Relaxed crystal structures

FeTiTe (F-43m), relaxed in r2SCAN+rVV10:
{"group": "F-43m", "cell": {"a": 5.826}, "sites": [["Fe", "4a", 0, 0, 0], ["Ti", "4c", 0.25, 0.25, 0.25], ["Te", "4d", 0.75, 0.75, 0.75]]}

TiNiSn (F-43m), relaxed in r2SCAN+rVV10:
{"group": "F-43m", "cell": {"a": 5.887}, "sites": [["Ni", "4a", 0, 0, 0], ["Ti", "4c", 0.25, 0.25, 0.25], ["Sn", "4d", 0.75, 0.75, 0.75]]}

TiNiSb (F-43m), relaxed in r2SCAN+rVV10:
{"group": "F-43m", "cell": {"a": 5.892}, "sites": [["Ni", "4a", 0, 0, 0], ["Ti", "4c", 0.25, 0.25, 0.25], ["Sb", "4d", 0.75, 0.75, 0.75]]}

TiCoSb (F-43m), relaxed in r2SCAN+rVV10:
{"group": "F-43m", "cell": {"a": 5.836}, "sites": [["Co", "4a", 0, 0, 0], ["Ti", "4c", 0.25, 0.25, 0.25], ["Sb", "4d", 0.75, 0.75, 0.75]]}

TiPtSb (F-43m), relaxed in r2SCAN+rVV10:
{"group": "F-43m", "cell": {"a": 6.214}, "sites": [["Pt", "4a", 0, 0, 0], ["Ti", "4c", 0.25, 0.25, 0.25], ["Sb", "4d", 0.75, 0.75, 0.75]]}

TiNiBi (F-43m), relaxed in r2SCAN+rVV10:
{"group": "F-43m", "cell": {"a": 6.039}, "sites": [["Ni", "4a", 0, 0, 0], ["Ti", "4c", 0.25, 0.25, 0.25], ["Bi", "4d", 0.75, 0.75, 0.75]]}

TiPtSn (F-43m), relaxed in r2SCAN+rVV10:
{"group": "F-43m", "cell": {"a": 6.169}, "sites": [["Pt", "4a", 0, 0, 0], ["Ti", "4c", 0.25, 0.25, 0.25], ["Sn", "4d", 0.75, 0.75, 0.75]]}

TiPdPb (F-43m), relaxed in r2SCAN+rVV10:
{"group": "F-43m", "cell": {"a": 6.244}, "sites": [["Pd", "4a", 0, 0, 0], ["Ti", "4c", 0.25, 0.25, 0.25], ["Pb", "4d", 0.75, 0.75, 0.75]]}

TiAuSn (F-43m), relaxed in r2SCAN+rVV10:
{"group": "F-43m", "cell": {"a": 6.32}, "sites": [["Au", "4a", 0, 0, 0], ["Ti", "4c", 0.25, 0.25, 0.25], ["Sn", "4d", 0.75, 0.75, 0.75]]}

CoTiTe (F-43m), relaxed in r2SCAN+rVV10:
{"group": "F-43m", "cell": {"a": 5.861}, "sites": [["Co", "4a", 0, 0, 0], ["Ti", "4c", 0.25, 0.25, 0.25], ["Te", "4d", 0.75, 0.75, 0.75]]}

TiNH (F-43m), relaxed in r2SCAN+rVV10:
{"group": "F-43m", "cell": {"a": 4.648}, "sites": [["Ti", "4a", 0, 0, 0], ["N", "4c", 0.25, 0.25, 0.25], ["H", "4d", 0.75, 0.75, 0.75]]}

ZrNH (F-43m), no spin, relaxed in r2SCAN+rVV10:
{"group": "F-43m", "cell": {"a": 4.997}, "sites": [["Zr", "4a", 0, 0, 0], ["N", "4c", 0.25, 0.25, 0.25], ["H", "4d", 0.75, 0.75, 0.75]]}

TiNiAs (F-43m), relaxed in r2SCAN+rVV10:
{"group": "F-43m", "cell": {"a": 5.613}, "sites": [["Ni", "4a", 0, 0, 0], ["Ti", "4c", 0.25, 0.25, 0.25], ["As", "4d", 0.75, 0.75, 0.75]]}

TiPtIn (F-43m), relaxed in r2SCAN+rVV10:
{"group": "F-43m", "cell": {"a": 6.205}, "sites": [["Pt", "4a", 0, 0, 0], ["Ti", "4c", 0.25, 0.25, 0.25], ["In", "4d", 0.75, 0.75, 0.75]]}
